Relaxed structures from a DFT study of interstitial O near the interface of amorphous SiO2 on amorphous InGaZnO4

They can include metastable forms and reference structures, such as a clean host or a free molecule. Learned potentials proposed many of the starting structures, and made any amorphous part.

A periodic cell (Ga20In20O151Si35Zn20, charge +1, net moment 1 μB), relaxed in r2SCAN:
246
Lattice="11 0 0 0 11 0 0 0 26.3236" pbc="T T T"
O 4.785 10.314 0.05
Si 9.377 10.098 0.114
O 7.686 9.925 0.244
O 9.798 0.576 0.444
O 6.765 1.883 0.382
O 1.596 7.535 0.39
Zn 8.857 2.168 0.601
O 4.683 3.73 0.565
Zn 0.439 5.856 0.615
Ga 6.333 0.152 0.734
O 2.193 2.555 0.747
O 2.102 10.47 0.736
In 5.378 5.782 0.87
O 9.523 6.172 0.925
O 6.534 7.518 1.162
O 10.101 9.063 1.179
Ga 1.126 8.968 1.608
In 8.519 7.709 1.817
Zn 2.949 3.937 2.017
In 1.927 1.063 2.214
O 8.995 3.258 2.184
O 0.999 4.771 2.26
O 6.077 10.791 2.492
O 4.28 5.409 2.647
O 2.814 8.512 2.715
Zn 4.68 9.378 2.684
Ga 10.643 3.602 2.856
O 0.552 7.39 2.95
O 0.783 10.232 3.076
O 5.989 2.831 3.162
O 10.26 7.179 3.25
O 0.396 1.991 3.277
O 3.518 10.962 3.28
Zn 7.848 2.462 3.489
O 3.108 2.581 3.47
Zn 3.627 7.005 3.693
O 8.098 8.564 3.708
Ga 5.522 4.499 3.767
O 6.995 5.592 3.922
Zn 7.369 10.307 3.919
In 5.023 1.213 4.019
Ga 2.278 9.833 4.105
O 8.567 0.81 4.255
Zn 0.786 5.647 4.289
O 5.108 8.21 4.263
O 10.305 4.402 4.565
In 10.657 0.597 4.657
Zn 6.737 7.34 4.878
O 2.47 6.149 4.968
In 9.703 8.251 5.069
Ga 2.564 2.237 5.21
O 6.105 10.883 5.296
O 1.77 0.574 5.366
In 8.343 4.892 5.421
O 4.772 4.572 5.451
O 7.273 3.085 5.587
O 2.66 8.994 5.66
O 10.738 9.806 5.772
O 4.274 1.917 5.933
O 8.443 6.902 5.938
O 0.153 6.931 6.045
Zn 4.999 9.29 5.991
O 1.846 3.605 6.258
Ga 3.2 4.985 6.344
In 7.933 1.203 6.401
O 10.119 1.771 6.361
Zn 10.847 3.56 6.444
Ga 1.877 7.525 6.49
Ga 5.625 3.454 6.723
O 6.159 7.919 6.982
O 8.26 10.322 7.216
In 1.98 10.469 7.223
O 9.435 4.725 7.298
O 3.016 6.417 7.456
O 6.129 1.774 7.644
O 6.588 4.861 7.644
Ga 10.04 6.533 7.56
O 4.204 10.127 7.588
Ga 4.485 0.943 7.677
Zn 10.104 9.767 7.687
O 3.984 3.902 7.907
Ga 7.527 8.764 7.878
O 2.716 1.27 8.148
O 1.503 8.585 8.109
O 9.245 8.059 8.259
Zn 10.338 1.6 8.42
Zn 5.644 6.577 8.378
O 8.472 2.173 8.474
Ga 2.381 3.024 8.478
O 0.339 10.966 8.501
Ga 7.939 3.992 8.625
O 0.532 3.214 8.743
O 0.395 6.072 8.776
In 2.274 6.976 9.399
Ga 6.758 1.47 9.465
O 4.338 7.632 9.508
O 6.873 9.168 9.565
O 4.981 0.709 9.713
Ga 10.765 4.622 9.704
In 4.759 9.604 9.765
O 6.602 3.302 9.941
Zn 4.82 4.11 9.858
O 8.932 4.906 9.917
Zn 0.919 9.681 10.038
O 3.111 3.026 10.255
O 6.27 6.113 10.411
O 3.473 5.553 10.575
O 2.824 10.116 10.752
O 7.638 0.705 10.879
O 10.284 10.371 10.86
In 3.128 1.123 11.014
In 8.342 9.65 10.956
O 1.358 8.005 11.068
Ga 7.912 5.845 11.217
O 0.527 4.97 11.344
Ga 4.766 6.733 11.325
O 9.756 2.541 11.416
Zn 2.361 4.274 11.545
O 8.941 7.308 11.658
Ga 10.56 0.922 11.859
In 7.726 2.648 11.857
O 1.26 1.622 11.98
O 4.765 8.515 12.031
O 5.684 2.508 12.352
In 0.125 6.918 12.352
Zn 10.552 3.852 12.637
O 7.589 4.647 12.583
In 2.694 8.938 12.739
O 7.576 9.484 12.876
O 3.585 1.105 13.082
O 4.56 5.732 13.071
O 9.904 0.069 13.424
O 2.18 6.877 13.378
Si 5.093 1.538 13.548
O 2.448 4.181 13.47
Ga 5.747 9.199 13.539
O 10.216 5.519 13.649
Zn 8.498 7.881 13.564
O 5.919 0.139 13.665
O 10.392 8.403 13.686
O 1.354 10.174 13.736
Zn 7.893 0.2 13.831
In 5.939 4.228 13.906
Si 3.109 5.638 13.899
In 1.892 2.052 14.012
O 8.203 2.114 14.029
O 10.842 2.694 14.148
Si 10.824 9.897 14.141
O 6.608 7.727 14.38
O 4.063 9.211 14.508
O 5.082 2.541 14.789
Si 9.454 2.566 14.992
Si 9.747 5.476 15.2
O 8.636 6.668 15.407
O 9.084 4.047 15.547
O 3.423 5.664 15.484
O 6.356 5.289 15.551
Si 6.979 6.731 15.621
O 10.377 10.037 15.708
O 2.089 2.048 15.989
O 0.028 5.722 16.134
Si 4.038 9.695 16.078
O 9.719 1.562 16.225
O 5.381 10.576 16.263
O 7.896 10.774 16.416
O 2.736 10.544 16.485
Si 9.504 0.016 16.649
Si 3.587 5.123 17.013
O 6.626 7.427 17.031
Si 2.463 1.02 17.144
O 4.392 3.748 17.057
O 4.189 8.467 17.103
Si 6.513 0.183 17.218
O 6.313 1.781 17.356
O 2.085 4.951 17.617
Si 0.576 5.527 17.632
Si 4.972 2.53 17.918
Si 5.241 7.512 17.874
O 3.791 1.425 18.004
O 4.444 6.118 17.97
O 1.258 0.933 18.221
O 9.903 10.771 18.183
O 0.579 7.008 18.295
O 10.583 4.559 18.479
O 6.491 10.534 18.702
Si 10.906 0.717 19.049
O 10.061 2.079 19.288
O 5.733 8.088 19.317
O 5.404 3.095 19.384
O 2.623 8.12 19.605
Si 1.183 7.384 19.73
Si 10.352 3.589 19.751
Si 5.888 9.615 19.882
O 4.368 9.99 20.323
O 3.163 3.995 20.374
O 0.26 0.033 20.46
O 0.194 8.391 20.522
O 0.688 3.505 20.645
Si 4.746 3.863 20.625
O 1.391 6.024 20.572
O 9.155 4.152 20.718
O 5.283 5.386 20.821
Si 3.357 8.852 20.858
Si 1.82 4.551 21.048
O 6.759 9.776 21.23
Si 0.629 9.735 21.331
O 4.083 7.688 21.746
O 2.205 9.614 21.701
O 5.015 3.043 21.995
Si 5.048 6.423 22.037
Si 8.87 3.987 22.299
O 6.519 6.967 22.396
O 7.593 3.043 22.551
O 1.987 4.637 22.648
O 10.862 9.827 22.731
O 6.105 0.848 22.827
Si 6.78 10.38 22.75
O 8.93 8.047 22.869
Si 6.146 2.445 22.971
O 10.214 3.461 23.026
O 8.566 5.419 23.078
O 8.357 10.612 23.098
Si 7.869 6.9 23.232
O 4.423 5.567 23.297
Si 9.465 9.489 23.415
Si 2.961 5.075 23.837
O 6.098 9.401 23.822
O 5.797 2.878 24.501
Si 10.622 3.462 24.598
O 2.36 6.41 24.56
O 0.794 2.376 24.837
O 3.002 3.772 24.821
O 7.563 6.951 24.839
O 2.893 9.137 25.006
O 9.735 9.447 25.002
O 3.058 0.986 25.144
O 10.953 4.947 25.213
O 9.184 3.184 25.34
Si 2.299 2.43 25.446
In 8.726 5.28 25.605
Si 2.785 7.595 25.568
In 6.162 8.459 25.598
Si 3.212 10.512 25.841
Si 5.982 3.205 26.072
O 4.321 7.25 26.061
O 6.903 4.556 26.294

A periodic cell (Ga20In20O151Si35Zn20), relaxed in r2SCAN:
246
Lattice="11 0 0 0 11 0 0 0 26.3236" pbc="T T T"
Si 9.336 10.085 0.132
O 4.771 10.313 0.056
O 7.644 9.953 0.208
O 9.763 0.566 0.449
O 6.747 1.899 0.388
O 1.591 7.53 0.379
Zn 8.852 2.174 0.611
O 4.671 3.753 0.564
Zn 0.439 5.868 0.637
Ga 6.307 0.168 0.732
O 2.209 2.52 0.743
O 2.085 10.438 0.747
In 5.394 5.797 0.894
O 9.528 6.167 0.862
O 6.58 7.502 1.175
O 10.044 9.06 1.208
Ga 1.06 8.903 1.67
In 8.567 7.617 1.914
Zn 2.964 3.924 2.008
In 1.925 1.037 2.218
O 9.006 3.277 2.183
O 1.021 4.731 2.22
O 6.071 10.821 2.497
O 4.298 5.417 2.664
O 2.868 8.514 2.705
Zn 4.701 9.388 2.705
Ga 10.659 3.604 2.862
O 0.63 7.478 2.958
O 0.794 10.273 3.088
O 5.998 2.862 3.175
O 0.407 1.998 3.277
O 10.234 7.068 3.285
O 3.521 10.967 3.316
Zn 7.855 2.495 3.491
O 3.118 2.585 3.474
Zn 3.634 7.011 3.713
O 8.056 8.583 3.736
Ga 5.55 4.534 3.786
O 7.023 5.635 3.928
Zn 7.386 10.337 3.906
In 5.023 1.238 4.022
Zn 0.795 5.757 4.087
Ga 2.284 9.789 4.077
O 8.57 0.847 4.254
O 5.109 8.224 4.299
O 10.352 4.415 4.568
In 10.664 0.618 4.66
Zn 6.772 7.385 4.912
O 2.452 6.145 4.963
In 9.789 8.228 4.954
Ga 2.562 2.246 5.21
O 6.134 10.925 5.303
O 1.75 0.607 5.4
In 8.404 4.931 5.396
O 4.785 4.604 5.462
O 7.29 3.146 5.597
O 2.623 9.014 5.669
O 10.638 9.845 5.781
O 4.27 1.931 5.938
O 8.509 6.931 5.967
Zn 5.023 9.324 5.983
O 0.165 6.978 6.088
O 1.871 3.595 6.311
Ga 3.19 5.004 6.324
In 7.931 1.24 6.385
O 10.113 1.816 6.354
Zn 10.863 3.606 6.41
Ga 1.875 7.534 6.499
Ga 5.641 3.502 6.738
O 6.183 7.948 6.981
In 1.982 10.497 7.223
O 9.444 4.751 7.318
O 8.196 10.447 7.4
O 3.014 6.424 7.457
Ga 10.006 6.597 7.539
O 6.136 1.821 7.637
O 4.221 10.15 7.571
Ga 4.501 0.969 7.669
O 6.587 4.901 7.68
Zn 10.06 9.826 7.674
O 4.006 3.925 7.914
Ga 7.524 8.805 7.899
O 1.548 8.623 8.15
O 2.739 1.275 8.197
O 9.235 8.117 8.303
Zn 10.351 1.642 8.392
Ga 2.391 3.046 8.45
Zn 5.654 6.599 8.377
O 8.484 2.207 8.481
O 0.335 10.996 8.489
Ga 7.958 4.022 8.618
O 0.548 3.243 8.757
O 0.367 6.137 8.79
Ga 6.802 1.472 9.439
In 2.277 6.979 9.4
O 4.346 7.633 9.505
O 6.847 9.11 9.602
O 5.019 0.711 9.7
Ga 10.769 4.662 9.681
In 4.755 9.612 9.739
Zn 4.836 4.118 9.845
O 6.618 3.302 9.946
O 8.935 4.905 9.943
Zn 0.927 9.662 9.989
O 3.124 3.044 10.248
O 6.266 6.102 10.434
O 3.466 5.567 10.584
O 2.835 10.119 10.739
O 7.66 0.698 10.875
In 8.355 9.629 10.921
O 10.301 10.338 10.855
In 3.131 1.129 10.965
O 1.371 8.011 11.085
Ga 7.912 5.846 11.229
O 0.528 4.973 11.338
Ga 4.763 6.737 11.324
O 9.762 2.529 11.42
Zn 2.361 4.274 11.536
O 8.95 7.303 11.667
Ga 10.564 0.904 11.826
In 7.732 2.666 11.828
O 1.262 1.607 11.961
O 4.753 8.506 12.044
In 0.129 6.912 12.348
O 5.701 2.51 12.359
Zn 10.568 3.84 12.625
O 7.597 4.649 12.599
In 2.687 8.94 12.723
O 7.569 9.476 12.845
O 3.591 1.104 13.047
O 4.556 5.723 13.08
O 9.913 0.064 13.407
O 2.176 6.872 13.389
Si 5.092 1.533 13.537
O 2.442 4.172 13.466
Ga 5.744 9.196 13.531
O 10.227 5.506 13.649
Zn 8.502 7.891 13.559
O 5.917 0.132 13.662
Zn 7.896 0.21 13.727
O 10.397 8.399 13.69
O 1.359 10.175 13.747
In 5.936 4.218 13.899
Si 3.103 5.629 13.898
In 1.893 2.028 13.987
O 8.204 2.106 14.016
O 10.847 2.686 14.15
Si 10.826 9.896 14.135
O 6.622 7.741 14.392
O 4.062 9.209 14.509
O 5.067 2.531 14.783
Si 9.453 2.552 14.981
Si 9.747 5.46 15.193
O 8.638 6.653 15.408
O 9.08 4.032 15.54
O 6.348 5.289 15.543
O 3.411 5.653 15.488
Si 6.983 6.726 15.62
O 10.368 10.035 15.7
O 2.091 2.021 15.968
O 0.023 5.7 16.139
Si 4.038 9.685 16.077
O 9.704 1.552 16.222
O 5.374 10.573 16.269
O 2.731 10.521 16.499
O 7.892 10.751 16.456
Si 9.496 0.006 16.648
Si 3.583 5.116 17.013
O 6.633 7.41 17.038
Si 2.461 1.007 17.135
O 4.389 3.741 17.058
O 4.195 8.454 17.099
Si 6.506 0.174 17.227
O 6.312 1.775 17.355
O 2.083 4.944 17.626
Si 0.569 5.508 17.635
Si 4.969 2.52 17.913
Si 5.245 7.501 17.873
O 3.788 1.415 17.995
O 4.443 6.109 17.971
O 1.261 0.938 18.22
O 9.919 10.754 18.178
O 0.559 6.99 18.3
O 10.584 4.534 18.483
O 6.46 10.539 18.718
Si 10.914 0.7 19.049
O 10.06 2.056 19.299
O 5.728 8.081 19.319
O 5.396 3.075 19.384
O 2.603 8.104 19.608
Si 1.165 7.365 19.735
Si 10.349 3.567 19.759
Si 5.87 9.607 19.893
O 4.347 9.967 20.335
O 3.154 3.974 20.373
O 0.273 0.008 20.456
O 0.176 8.369 20.531
Si 4.736 3.84 20.627
O 1.377 6.003 20.569
O 0.683 3.486 20.655
O 9.148 4.13 20.716
O 5.275 5.361 20.816
Si 3.34 8.824 20.867
Si 1.815 4.535 21.055
O 6.743 9.774 21.237
Si 0.616 9.712 21.341
O 4.068 7.654 21.741
O 2.19 9.578 21.717
O 5.004 3.016 21.992
Si 5.045 6.397 22.035
Si 8.861 3.971 22.301
O 6.517 6.953 22.362
O 7.579 3.033 22.547
O 1.991 4.634 22.649
O 10.843 9.819 22.736
O 6.095 0.835 22.848
Si 6.768 10.365 22.765
O 8.92 8.038 22.869
Si 6.135 2.433 22.982
O 10.204 3.44 23.023
O 8.559 5.411 23.062
O 8.346 10.601 23.102
Si 7.854 6.891 23.223
O 4.431 5.536 23.294
Si 9.45 9.477 23.432
Si 2.966 5.054 23.848
O 6.094 9.37 23.823
O 5.785 2.882 24.503
Si 10.62 3.449 24.599
O 2.386 6.391 24.571
O 0.784 2.351 24.835
O 3 3.735 24.808
O 7.532 6.932 24.819
O 2.897 9.121 25.001
O 9.715 9.433 25.018
O 3.04 0.954 25.131
O 10.965 4.927 25.198
O 9.177 3.17 25.333
Si 2.291 2.398 25.444
In 8.724 5.271 25.581
Si 2.79 7.586 25.583
In 6.179 8.459 25.627
Si 3.19 10.488 25.857
Si 5.97 3.218 26.076
O 4.33 7.253 26.078
O 6.899 4.559 26.288

A periodic cell (Ga20In20O151Si35Zn20, charge -1, net moment 1 μB), relaxed in r2SCAN:
246
Lattice="11 0 0 0 11 0 0 0 26.3236" pbc="T T T"
O 6.861 4.509 0.022
O 7.51 9.879 0.146
O 4.711 10.279 0.05
Si 9.187 9.974 0.185
O 6.699 1.859 0.405
O 9.589 0.459 0.526
O 4.612 3.704 0.541
O 1.49 7.535 0.466
Zn 0.391 5.803 0.557
Ga 6.245 0.13 0.72
Zn 8.852 2.145 0.711
O 2.2 2.444 0.752
O 9.513 6.217 0.755
O 2.03 10.356 0.756
In 5.303 5.742 0.912
O 6.511 7.408 1.215
O 9.857 8.954 1.288
Ga 0.713 8.925 1.641
Zn 2.966 3.856 2.013
O 1.059 4.761 2.147
O 9.04 3.351 2.209
In 8.381 7.158 2.179
In 2 0.952 2.264
O 6.119 10.791 2.502
O 3.313 8.275 2.646
O 4.329 5.282 2.706
Zn 4.88 9.329 2.776
Ga 10.74 3.602 2.879
O 0.826 10.34 3.03
O 0.39 1.942 3.139
O 6.021 2.799 3.216
O 0.845 7.928 3.301
O 3.516 10.784 3.362
O 3.131 2.503 3.473
Zn 7.897 2.55 3.53
O 9.741 6.335 3.566
Ga 5.653 4.489 3.812
Zn 0.779 5.965 3.832
Zn 3.825 6.849 3.837
O 8.098 8.572 3.763
Ga 2.221 9.346 3.834
O 7.033 5.718 3.855
Zn 7.503 10.344 3.911
In 5 1.153 4.021
O 8.596 0.898 4.257
O 5.235 8.151 4.391
In 10.708 0.641 4.633
O 10.616 4.223 4.646
In 10.027 8.118 4.677
O 2.447 6.1 4.932
In 8.71 5.089 5.128
Zn 6.918 7.44 5.086
Ga 2.588 2.264 5.237
O 6.188 10.896 5.277
O 1.67 0.733 5.484
O 4.841 4.629 5.467
O 7.434 3.332 5.566
O 2.628 9.021 5.59
O 10.507 9.835 5.657
O 4.28 1.889 5.914
O 8.603 7.012 6.021
Zn 5.039 9.363 5.972
O 0.213 7.027 6.126
Ga 3.223 5.017 6.317
In 7.992 1.333 6.358
O 10.128 1.804 6.377
O 1.955 3.593 6.406
Zn 10.916 3.593 6.496
Ga 1.924 7.55 6.476
Ga 5.781 3.635 6.751
O 6.236 8.011 6.999
In 2.044 10.535 7.159
O 9.491 4.813 7.305
O 3.078 6.452 7.434
Ga 10.004 6.686 7.518
Zn 10.065 9.877 7.532
O 4.259 10.204 7.536
O 8.182 10.589 7.517
Ga 4.563 1.037 7.647
O 6.207 1.919 7.566
O 6.622 5.002 7.758
O 4.091 3.943 7.915
Ga 7.579 8.891 7.902
O 1.652 8.67 8.133
O 2.799 1.286 8.261
Zn 10.393 1.637 8.395
Ga 2.445 3.074 8.412
Zn 5.711 6.664 8.421
O 9.277 8.214 8.354
O 0.364 10.988 8.429
O 8.549 2.276 8.494
Ga 8.059 4.106 8.561
O 0.586 3.272 8.756
O 0.39 6.215 8.797
Ga 6.908 1.507 9.387
In 2.318 7.012 9.377
O 4.382 7.677 9.504
O 5.121 0.753 9.629
O 6.859 9.098 9.604
Ga 10.814 4.717 9.654
In 4.785 9.662 9.686
Zn 4.899 4.145 9.811
O 6.678 3.33 9.93
Zn 0.956 9.673 9.908
O 8.981 4.943 9.955
O 3.169 3.094 10.236
O 6.291 6.137 10.468
O 3.492 5.614 10.579
O 2.888 10.154 10.713
O 10.352 10.354 10.825
O 7.722 0.719 10.871
In 3.149 1.167 10.896
In 8.413 9.625 10.858
O 1.405 8.055 11.078
Ga 7.946 5.877 11.227
O 0.564 5.003 11.328
Ga 4.779 6.769 11.332
O 9.799 2.559 11.414
Zn 2.399 4.308 11.521
O 8.991 7.329 11.66
Ga 10.59 0.924 11.784
In 7.764 2.728 11.774
O 1.289 1.62 11.934
O 4.756 8.52 12.062
In 0.157 6.935 12.327
O 5.744 2.535 12.355
Zn 10.62 3.857 12.615
O 7.626 4.688 12.605
In 2.698 8.978 12.696
O 7.57 9.483 12.776
O 3.617 1.131 13.001
O 4.564 5.737 13.091
O 9.934 0.084 13.366
O 2.187 6.892 13.389
Zn 7.909 0.255 13.539
Si 5.111 1.554 13.515
O 2.446 4.185 13.458
Zn 8.52 7.934 13.54
Ga 5.758 9.224 13.521
O 10.258 5.524 13.643
O 5.932 0.15 13.653
O 10.418 8.421 13.677
O 1.375 10.206 13.756
In 5.956 4.233 13.882
Si 3.105 5.643 13.896
In 1.913 2.02 13.961
O 8.217 2.118 13.971
O 10.866 2.691 14.146
Si 10.833 9.923 14.116
O 6.661 7.803 14.415
O 4.069 9.239 14.507
O 5.067 2.548 14.767
Si 9.456 2.551 14.949
Si 9.752 5.46 15.175
O 8.652 6.657 15.408
O 9.073 4.033 15.506
O 6.34 5.326 15.523
O 3.391 5.658 15.493
Si 7 6.75 15.619
O 10.341 10.054 15.673
O 2.078 1.993 15.954
O 0.017 5.671 16.147
Si 4.036 9.693 16.076
O 9.674 1.557 16.205
O 5.357 10.597 16.289
O 2.719 10.503 16.523
O 7.876 10.741 16.527
Si 9.476 0.013 16.639
Si 3.571 5.12 17.013
Si 2.446 0.998 17.136
O 4.381 3.744 17.063
O 6.643 7.405 17.054
O 4.202 8.449 17.084
Si 6.487 0.181 17.26
O 6.3 1.785 17.387
O 2.076 4.941 17.642
Si 0.554 5.487 17.644
Si 4.948 2.523 17.924
Si 5.243 7.499 17.87
O 3.771 1.417 17.994
O 4.434 6.111 17.971
O 1.261 0.945 18.242
O 9.936 10.743 18.158
O 0.522 6.971 18.306
O 10.572 4.511 18.5
O 6.399 10.552 18.756
Si 10.906 0.683 19.053
O 10.041 2.033 19.307
O 5.697 8.079 19.325
O 5.346 3.069 19.408
O 2.553 8.103 19.621
Si 1.123 7.348 19.743
Si 10.31 3.546 19.772
Si 5.823 9.598 19.919
O 3.083 3.91 20.414
O 4.298 9.947 20.371
O 0.124 8.336 20.547
O 0.235 10.976 20.464
O 1.352 5.981 20.563
O 0.619 3.476 20.702
Si 4.668 3.798 20.661
O 9.094 4.095 20.718
O 5.176 5.327 20.856
Si 3.283 8.807 20.893
Si 1.761 4.519 21.087
O 6.696 9.748 21.264
Si 0.55 9.681 21.364
O 2.125 9.55 21.744
O 4.003 7.631 21.762
O 4.943 2.963 22.017
Si 4.966 6.37 22.073
Si 8.799 3.913 22.302
O 6.456 6.904 22.356
O 7.517 2.968 22.519
O 1.918 4.659 22.678
O 10.759 9.776 22.75
Si 6.697 10.303 22.809
O 6.032 0.781 22.895
O 8.86 7.974 22.916
Si 6.082 2.381 23
O 10.121 3.35 23.035
O 8.49 5.349 23.068
Si 7.778 6.83 23.241
O 8.272 10.532 23.17
O 4.344 5.533 23.344
Si 9.387 9.415 23.487
O 6.007 9.288 23.832
Si 2.888 5.02 23.903
O 5.766 2.867 24.512
Si 10.549 3.365 24.611
O 2.293 6.311 24.7
O 2.932 3.658 24.793
O 7.422 6.848 24.823
O 0.718 2.278 24.862
O 2.828 9.05 25.014
O 2.967 0.878 25.117
O 9.669 9.366 25.071
O 10.905 4.857 25.157
O 9.123 3.095 25.375
Si 2.235 2.323 25.459
In 8.662 5.21 25.583
Si 2.703 7.551 25.67
In 6.105 8.387 25.662
Si 3.124 10.422 25.87
Si 5.936 3.175 26.095
O 4.254 7.206 26.114

A periodic cell (Ga20In20O151Si35Zn20, net moment 2 μB), relaxed in r2SCAN:
246
Lattice="11 0 0 0 11 0 0 0 26.3236" pbc="T T T"
O 4.765 10.267 0.08
O 7.623 9.907 0.207
Si 9.317 10.018 0.188
O 6.744 1.864 0.407
O 9.725 0.5 0.545
Zn 0.459 5.791 0.531
O 1.589 7.486 0.47
O 4.668 3.726 0.569
Ga 6.305 0.13 0.737
Zn 8.863 2.139 0.655
O 2.194 2.505 0.727
O 9.585 6.186 0.74
O 2.084 10.399 0.768
In 5.403 5.758 0.915
O 6.61 7.433 1.187
O 10.014 8.981 1.26
Ga 1.009 8.851 1.746
Zn 2.969 3.909 2.002
In 8.572 7.435 1.981
In 1.942 1.011 2.196
O 9.038 3.305 2.193
O 1.032 4.753 2.186
O 6.076 10.808 2.508
O 4.286 5.404 2.675
Zn 4.697 9.381 2.733
O 2.85 8.499 2.759
Ga 10.709 3.589 2.861
O 0.804 10.302 3.087
O 0.422 1.968 3.244
O 6.006 2.875 3.192
O 0.487 7.724 3.266
O 3.535 10.95 3.334
O 3.116 2.566 3.46
Zn 7.87 2.566 3.516
O 9.678 6.389 3.53
Zn 3.628 6.992 3.745
O 8.106 8.606 3.708
Ga 5.55 4.545 3.801
O 6.988 5.68 3.927
Zn 0.701 5.875 3.937
Zn 7.446 10.354 3.879
In 5.044 1.23 4.015
Ga 2.27 9.804 4.107
O 8.572 0.9 4.252
O 5.115 8.219 4.312
In 10.659 0.614 4.641
O 10.493 4.279 4.631
In 9.914 8.15 4.775
O 2.385 6.109 4.929
Zn 6.82 7.438 4.924
Ga 2.559 2.22 5.193
In 8.553 5.045 5.24
O 6.186 10.928 5.294
O 1.736 0.583 5.402
O 4.771 4.602 5.466
O 7.365 3.253 5.597
O 2.611 9.006 5.69
O 10.545 9.833 5.72
O 4.253 1.885 5.913
O 8.524 7.014 5.995
Zn 5.052 9.347 5.976
O 0.148 6.994 6.127
O 1.895 3.547 6.345
Ga 3.16 4.992 6.296
In 7.932 1.285 6.362
O 10.131 1.801 6.374
Zn 10.878 3.603 6.489
Ga 1.856 7.52 6.487
Ga 5.7 3.586 6.745
O 6.198 7.991 6.985
In 2.017 10.5 7.236
O 9.43 4.797 7.295
O 2.99 6.411 7.437
Ga 9.968 6.651 7.545
O 8.171 10.546 7.497
Ga 4.52 1.007 7.649
O 6.151 1.884 7.599
Zn 10.04 9.844 7.589
O 4.246 10.179 7.552
O 6.57 4.96 7.736
O 4.023 3.924 7.906
Ga 7.531 8.861 7.899
O 2.752 1.27 8.224
O 1.565 8.643 8.177
O 9.23 8.175 8.348
Zn 10.338 1.635 8.408
Ga 2.4 3.052 8.42
Zn 5.681 6.647 8.399
O 8.502 2.252 8.476
O 0.32 10.996 8.463
Ga 7.988 4.073 8.583
O 0.542 3.263 8.732
O 0.35 6.177 8.801
Ga 6.839 1.489 9.406
In 2.285 6.974 9.392
O 4.344 7.649 9.496
O 6.836 9.099 9.61
O 5.056 0.731 9.664
Ga 10.778 4.687 9.675
In 4.76 9.63 9.719
Zn 4.853 4.128 9.807
O 6.638 3.313 9.937
O 8.946 4.921 9.945
Zn 0.92 9.636 9.95
O 3.126 3.06 10.229
O 6.278 6.132 10.451
O 3.479 5.578 10.578
O 2.842 10.132 10.714
O 10.325 10.343 10.832
O 7.69 0.705 10.856
In 3.135 1.141 10.929
In 8.377 9.615 10.887
O 1.381 8.024 11.086
Ga 7.924 5.864 11.229
O 0.545 4.979 11.333
Ga 4.766 6.747 11.328
O 9.785 2.535 11.404
Zn 2.38 4.279 11.529
O 8.971 7.316 11.664
Ga 10.583 0.909 11.812
In 7.753 2.691 11.796
O 1.278 1.612 11.95
O 4.749 8.514 12.046
In 0.143 6.913 12.349
O 5.729 2.511 12.355
Zn 10.595 3.839 12.621
O 7.613 4.661 12.595
In 2.693 8.954 12.716
O 7.57 9.478 12.811
O 3.606 1.107 13.018
O 4.561 5.725 13.08
O 9.92 0.06 13.378
O 2.184 6.875 13.387
Si 5.102 1.533 13.522
O 2.446 4.172 13.46
Ga 5.749 9.202 13.527
O 10.243 5.504 13.647
Zn 8.512 7.909 13.554
O 5.926 0.134 13.662
Zn 7.904 0.223 13.658
O 10.409 8.403 13.688
O 1.366 10.189 13.745
In 5.951 4.225 13.886
Si 3.107 5.628 13.898
In 1.909 2.02 13.978
O 8.214 2.106 13.99
O 10.856 2.675 14.142
Si 10.831 9.903 14.128
O 6.641 7.761 14.394
O 4.067 9.216 14.508
O 5.063 2.54 14.763
Si 9.457 2.547 14.966
Si 9.753 5.456 15.187
O 8.647 6.652 15.402
O 9.079 4.028 15.522
O 6.349 5.3 15.53
O 3.411 5.644 15.488
Si 6.993 6.732 15.617
O 10.361 10.046 15.687
O 2.095 2.006 15.962
O 0.023 5.684 16.144
Si 4.041 9.681 16.079
O 9.693 1.552 16.214
O 5.374 10.572 16.281
O 2.73 10.51 16.504
O 7.89 10.741 16.485
Si 9.491 0.007 16.649
Si 3.586 5.109 17.014
O 6.639 7.406 17.04
Si 2.46 0.997 17.136
O 4.395 3.734 17.063
O 4.198 8.444 17.093
Si 6.503 0.169 17.246
O 6.31 1.771 17.368
O 2.086 4.935 17.628
Si 0.571 5.497 17.64
Si 4.965 2.513 17.924
Si 5.247 7.496 17.873
O 3.786 1.407 17.995
O 4.447 6.103 17.97
O 1.266 0.935 18.226
O 9.931 10.748 18.173
O 0.558 6.981 18.3
O 10.587 4.523 18.492
O 6.445 10.538 18.739
Si 10.919 0.688 19.054
O 10.065 2.044 19.305
O 5.723 8.075 19.32
O 5.378 3.058 19.402
O 2.596 8.102 19.615
Si 1.16 7.358 19.737
Si 10.341 3.557 19.766
Si 5.863 9.596 19.91
O 3.129 3.939 20.395
O 4.34 9.954 20.358
O 0.166 8.353 20.537
O 0.27 10.991 20.462
Si 4.711 3.81 20.649
O 1.379 5.994 20.563
O 0.66 3.487 20.684
O 9.125 4.109 20.713
O 5.241 5.333 20.838
Si 3.329 8.812 20.883
Si 1.801 4.53 21.072
O 6.737 9.748 21.256
Si 0.6 9.694 21.355
O 2.174 9.559 21.733
O 4.058 7.638 21.751
O 4.975 2.982 22.014
Si 5.029 6.379 22.052
Si 8.839 3.93 22.296
O 6.515 6.92 22.35
O 7.548 3.004 22.538
O 1.973 4.658 22.665
O 10.82 9.796 22.746
Si 6.752 10.326 22.792
O 6.079 0.798 22.868
O 8.915 8.002 22.913
Si 6.114 2.397 22.994
O 10.167 3.361 23.014
O 8.554 5.37 23.072
O 8.327 10.561 23.145
Si 7.839 6.853 23.232
O 4.413 5.536 23.323
Si 9.442 9.447 23.472
O 6.073 9.325 23.841
Si 2.955 5.029 23.876
O 5.785 2.852 24.518
Si 10.613 3.366 24.581
O 2.377 6.329 24.67
O 0.783 2.274 24.81
O 2.998 3.677 24.786
O 7.491 6.869 24.819
O 2.878 9.066 25.039
O 3.044 0.903 25.143
O 10.98 4.849 25.143
O 9.726 9.413 25.056
Si 2.286 2.348 25.432
O 9.185 3.101 25.35
In 8.718 5.21 25.55
Si 2.785 7.548 25.658
In 6.189 8.413 25.652
Si 3.184 10.441 25.88
Si 5.972 3.181 26.092
O 4.329 7.23 26.138
O 6.913 4.509 26.314
